Relaxed surfaces of Ti3WC4 (I4/mmm)

Miller indices refer to the conventional cell with roughly a = 4.3 Å, c = 8.6 Å. A slab's termination, or an adsorbate's site, needn't be the most stable one. Unless it was free, the lattice is the bulk crystal's, which may come from another functional.

A (001) slab (8 C, 6 Ti and 2 W atoms), relaxed in RPBE with the first 8 atoms held:
16
Lattice="4.3519 0 0 0 4.3519 0 0 0 21.2915" pbc="T T F"
C 0 0 6.111
C 2.176 2.176 6.103
Ti 2.176 0 6.217
Ti 0 2.176 6.217
W 0 0 8.31
C 2.176 0 8.31
C 0 2.176 8.31
Ti 2.176 2.176 8.31
Ti 2.176 0 10.45
Ti 0 2.176 10.45
C 0 0 10.513
C 2.176 2.176 10.509
W 2.176 2.176 12.517
Ti 0 0 12.556
C 2.176 0 12.718
C 0 2.176 12.718

A (001) slab (8 C, 6 Ti and 2 W atoms), relaxed in RPBE with the first 8 atoms held:
16
Lattice="4.3519 0 0 0 4.3519 0 0 0 21.2915" pbc="T T F"
C 2.176 0 6.064
C 0 2.176 6.064
Ti 0 0 6.229
W 2.176 2.176 6.274
C 0 0 8.291
Ti 2.176 0 8.301
Ti 0 2.176 8.301
C 2.176 2.176 8.31
Ti 2.176 2.176 10.436
W 0 0 10.462
C 2.176 0 10.484
C 0 2.176 10.484
Ti 2.176 0 12.566
Ti 0 2.176 12.566
C 0 0 12.668
C 2.176 2.176 12.68

A (001) slab with H added as an adsorbate (16 C, 1 H, 12 Ti and 4 W atoms), relaxed in RPBE with the first 16 atoms held:
33
Lattice="4.3519 4.3519 0 -4.3519 4.3519 0 0 0 21.2915" pbc="T T F"
C 0 2.176 6.064
C -2.176 4.352 6.064
C 2.176 4.352 6.064
C 0 6.528 6.064
Ti 0 0 6.229
Ti 0 4.352 6.229
W -2.176 2.176 6.274
W 2.176 2.176 6.274
C 0 0 8.291
C -2.176 2.176 8.31
Ti 0 2.176 8.301
C 2.176 2.176 8.31
Ti -2.176 4.352 8.301
C 0 4.352 8.291
Ti 2.176 4.352 8.301
Ti 0 6.528 8.301
Ti -2.175 2.177 10.402
Ti 2.176 2.176 10.416
W 0 0 10.456
C 0.004 2.177 10.484
C 2.177 4.349 10.484
C -2.175 4.356 10.484
W 0.001 4.353 10.456
C -0.003 6.529 10.484
Ti -0.038 2.177 12.545
Ti -2.174 4.314 12.545
Ti 2.178 4.393 12.545
Ti 0.041 6.529 12.545
C 0.001 0.001 12.674
C -2.175 2.177 12.689
C 2.177 2.177 12.747
C 0.001 4.353 12.675
H 2.184 2.184 13.872

A (001) slab with H added as an adsorbate (16 C, 1 H, 12 Ti and 4 W atoms), relaxed in RPBE with the first 16 atoms held:
33
Lattice="4.3519 4.3519 0 -4.3519 4.3519 0 0 0 21.2915" pbc="T T F"
C 0 0 6.111
C -2.176 2.176 6.103
C 2.176 2.176 6.103
C 0 4.352 6.111
Ti 0 2.176 6.217
Ti -2.176 4.352 6.217
Ti 2.176 4.352 6.217
Ti 0 6.528 6.217
W 0 0 8.31
Ti -2.176 2.176 8.31
C 0 2.176 8.31
Ti 2.176 2.176 8.31
C -2.176 4.352 8.31
W 0 4.352 8.31
C 2.176 4.352 8.31
C 0 6.528 8.31
Ti 0 2.176 10.434
Ti -2.176 4.352 10.447
Ti 2.176 4.352 10.447
Ti 0 6.528 10.444
C 0 0.015 10.509
C -2.177 2.176 10.5
C 0 4.336 10.509
C -2.175 6.528 10.5
Ti 0 4.357 12.536
W -2.103 6.528 12.504
W 2.104 6.528 12.504
Ti 0 8.699 12.536
C -2.176 4.353 12.724
C 2.176 4.352 12.724
C 0 6.528 12.732
C 0.001 2.176 12.928
H 0.001 2.177 14.05

A (001) slab with OH added as an adsorbate (16 C, 1 H, 1 O, 12 Ti and 4 W atoms), relaxed in RPBE with the first 16 atoms held:
34
Lattice="4.3519 4.3519 0 -4.3519 4.3519 0 0 0 21.2915" pbc="T T F"
C 0 0 6.111
C -2.176 2.176 6.103
C 2.176 2.176 6.103
C 0 4.352 6.111
Ti 0 2.176 6.217
Ti -2.176 4.352 6.217
Ti 2.176 4.352 6.217
Ti 0 6.528 6.217
W 0 0 8.31
Ti -2.176 2.176 8.31
C 0 2.176 8.31
Ti 2.176 2.176 8.31
C -2.176 4.352 8.31
W 0 4.352 8.31
C 2.176 4.352 8.31
C 0 6.528 8.31
C 0.001 0.001 10.515
C -2.176 2.178 10.502
Ti 0.03 2.177 10.454
C 2.176 2.176 10.509
Ti 2.176 4.315 10.458
Ti -2.176 4.392 10.463
C -0.001 4.353 10.515
Ti -0.03 6.529 10.454
W -2.176 2.176 12.487
Ti 0.002 4.352 12.561
Ti 4.35 4.352 12.561
C -0.028 2.176 12.69
W 2.176 2.182 12.735
C -2.176 4.334 12.718
C 2.176 4.369 12.711
C 0.027 6.528 12.69
O 2.176 2.235 14.735
H -2.179 5.726 15.18

A (001) slab with OH added as an adsorbate (16 C, 1 H, 1 O, 12 Ti and 4 W atoms), relaxed in RPBE with the first 16 atoms held:
34
Lattice="4.3519 4.3519 0 -4.3519 4.3519 0 0 0 21.2915" pbc="T T F"
C 0 0 6.111
C -2.176 2.176 6.103
C 2.176 2.176 6.103
C 0 4.352 6.111
Ti 0 2.176 6.217
Ti -2.176 4.352 6.217
Ti 2.176 4.352 6.217
Ti 0 6.528 6.217
W 0 0 8.31
Ti -2.176 2.176 8.31
C 0 2.176 8.31
Ti 2.176 2.176 8.31
C -2.176 4.352 8.31
W 0 4.352 8.31
C 2.176 4.352 8.31
C 0 6.528 8.31
Ti 0 2.148 10.463
C -2.176 2.175 10.511
C 2.176 2.175 10.511
Ti -2.2 4.351 10.46
C 0 4.35 10.496
Ti 2.2 4.351 10.46
Ti 0 6.553 10.459
C 0 8.703 10.501
Ti 0 4.351 12.543
W -2.173 6.528 12.521
W 2.173 6.528 12.521
C 0 2.19 12.718
C -2.156 4.352 12.706
C 2.156 4.352 12.706
C 0 6.516 12.714
Ti 0 0.002 12.969
O 0 0.003 14.835
H 0 0.785 15.404

A (001) slab with OH added as an adsorbate (16 C, 1 H, 1 O, 12 Ti and 4 W atoms), relaxed in RPBE with the first 16 atoms held:
34
Lattice="4.3519 4.3519 0 -4.3519 4.3519 0 0 0 21.2915" pbc="T T F"
C 0 2.176 6.064
C -2.176 4.352 6.064
C 2.176 4.352 6.064
C 0 6.528 6.064
Ti 0 0 6.229
Ti 0 4.352 6.229
W -2.176 2.176 6.274
W 2.176 2.176 6.274
C 0 0 8.291
C -2.176 2.176 8.31
Ti 0 2.176 8.301
C 2.176 2.176 8.31
Ti -2.176 4.352 8.301
C 0 4.352 8.291
Ti 2.176 4.352 8.301
Ti 0 6.528 8.301
C 0 2.176 10.48
Ti 2.176 2.186 10.462
C -2.176 4.353 10.472
W 0.048 4.352 10.475
C 2.176 4.352 10.487
W 4.304 4.352 10.475
C 0 6.528 10.48
Ti 2.176 6.52 10.459
Ti -0.002 2.175 12.567
C -4.335 4.351 12.647
Ti -2.176 4.351 12.56
C -0.017 4.351 12.647
Ti 0.002 6.527 12.567
C -2.176 2.196 12.679
C -2.176 6.505 12.688
Ti 2.176 4.352 12.996
O 2.176 4.355 14.856
H 2.176 3.566 15.416
